Relaxed structures: AgTlO2

Biaxial strain was applied to AgTlO2 in the (11-20) plane. Positive strain is tensile. The atoms and the rest of the lattice relaxed, so that the only stress is the imposed one.

AgTlO2 (R-3m), relaxed in LDA (SIESTA):
{"group": "R-3m", "cell": {"a": 3.404, "c": 18.984}, "sites": [["Ag", "3b", 0, 0, 0.5], ["O", "6c", 0, 0, 0.3929], ["Tl", "3a", 0, 0, 0]]}

AgTlO2 (R-3m), +1.2% biaxial strain in the (11-20) plane, relaxed in r2SCAN (VASP):
{"group": "C2/m", "cell": {"a": 6.014, "b": 3.384, "c": 6.781, "beta": 107.2}, "sites": [["Ag", "2d", 0, 0.5, 0.5], ["O", "4i", 0.1077, 0.5, 0.822], ["Tl", "2a", 0, 0, 0]]}

AgTlO2 (R-3m), +1.2% biaxial strain in the (11-20) plane, relaxed in PBEsol (VASP):
{"group": "C2/m", "cell": {"a": 6.004, "b": 3.376, "c": 6.734, "beta": 107.29}, "sites": [["Ag", "2d", 0, 0.5, 0.5], ["O", "4i", 0.1077, 0.5, 0.8203], ["Tl", "2a", 0, 0, 0]]}

AgTlO2 (R-3m), +1.2% biaxial strain in the (11-20) plane, relaxed in LDA (SIESTA):
{"group": "C2/m", "cell": {"a": 5.967, "b": 3.352, "c": 6.706, "beta": 107.25}, "sites": [["Ag", "2d", 0, 0.5, 0.5], ["O", "4i", 0.1084, 0.5, 0.82], ["Tl", "2a", 0, 0, 0]]}

AgTlO2 (R-3m), +2.4% biaxial strain in the (11-20) plane, relaxed in r2SCAN (VASP):
{"group": "C2/m", "cell": {"a": 6.086, "b": 3.343, "c": 6.862, "beta": 107.2}, "sites": [["Ag", "2d", 0, 0.5, 0.5], ["O", "4i", 0.1075, 0.5, 0.8211], ["Tl", "2a", 0, 0, 0]]}

AgTlO2 (R-3m), +2.4% biaxial strain in the (11-20) plane, relaxed in PBEsol (VASP):
{"group": "C2/m", "cell": {"a": 6.075, "b": 3.333, "c": 6.814, "beta": 107.29}, "sites": [["Ag", "2d", 0, 0.5, 0.5], ["O", "4i", 0.1079, 0.5, 0.8192], ["Tl", "2a", 0, 0, 0]]}

AgTlO2 (R-3m), +2.4% biaxial strain in the (11-20) plane, relaxed in LDA (SIESTA):
{"group": "C2/m", "cell": {"a": 6.038, "b": 3.307, "c": 6.785, "beta": 107.25}, "sites": [["Ag", "2d", 0, 0.5, 0.5], ["O", "4i", 0.1096, 0.5, 0.8187], ["Tl", "2a", 0, 0, 0]]}

AgTlO2 (R-3m), +3.6% biaxial strain in the (11-20) plane, relaxed in r2SCAN (VASP):
{"group": "C2/m", "cell": {"a": 6.157, "b": 3.308, "c": 6.942, "beta": 107.2}, "sites": [["Ag", "2d", 0, 0.5, 0.5], ["O", "4i", 0.1069, 0.5, 0.8204], ["Tl", "2a", 0, 0, 0]]}

AgTlO2 (R-3m), +3.6% biaxial strain in the (11-20) plane, relaxed in PBEsol (VASP):
{"group": "C2/m", "cell": {"a": 6.146, "b": 3.295, "c": 6.894, "beta": 107.29}, "sites": [["Ag", "2d", 0, 0.5, 0.5], ["O", "4i", 0.1076, 0.5, 0.8183], ["Tl", "2a", 0, 0, 0]]}

AgTlO2 (R-3m), +3.6% biaxial strain in the (11-20) plane, relaxed in LDA (SIESTA):
{"group": "C2/m", "cell": {"a": 6.109, "b": 3.267, "c": 6.865, "beta": 107.25}, "sites": [["Ag", "2d", 0, 0.5, 0.5], ["O", "4i", 0.1102, 0.5, 0.8176], ["Tl", "2a", 0, 0, 0]]}

AgTlO2 (R-3m), +3.6% biaxial strain in the (11-20) plane, other dimensions held, relaxed in r2SCAN (VASP):
{"group": "C2/m", "cell": {"a": 6.157, "b": 3.431, "c": 6.942, "beta": 107.2}, "sites": [["Ag", "2d", 0, 0.5, 0.5], ["O", "4i", 0.1061, 0.5, 0.8227], ["Tl", "2a", 0, 0, 0]]}

AgTlO2 (R-3m), +3.6% biaxial strain in the (11-20) plane, other dimensions held, relaxed in PBEsol (VASP):
{"group": "C2/m", "cell": {"a": 6.146, "b": 3.425, "c": 6.894, "beta": 107.29}, "sites": [["Ag", "2d", 0, 0.5, 0.5], ["O", "4i", 0.1062, 0.5, 0.8206], ["Tl", "2a", 0, 0, 0]]}

AgTlO2 (R-3m), +3.6% biaxial strain in the (11-20) plane, other dimensions held, relaxed in LDA (SIESTA):
{"group": "C2/m", "cell": {"a": 6.109, "b": 3.404, "c": 6.865, "beta": 107.25}, "sites": [["Ag", "2d", 0, 0.5, 0.5], ["O", "4i", 0.1075, 0.5, 0.8201], ["Tl", "2a", 0, 0, 0]]}
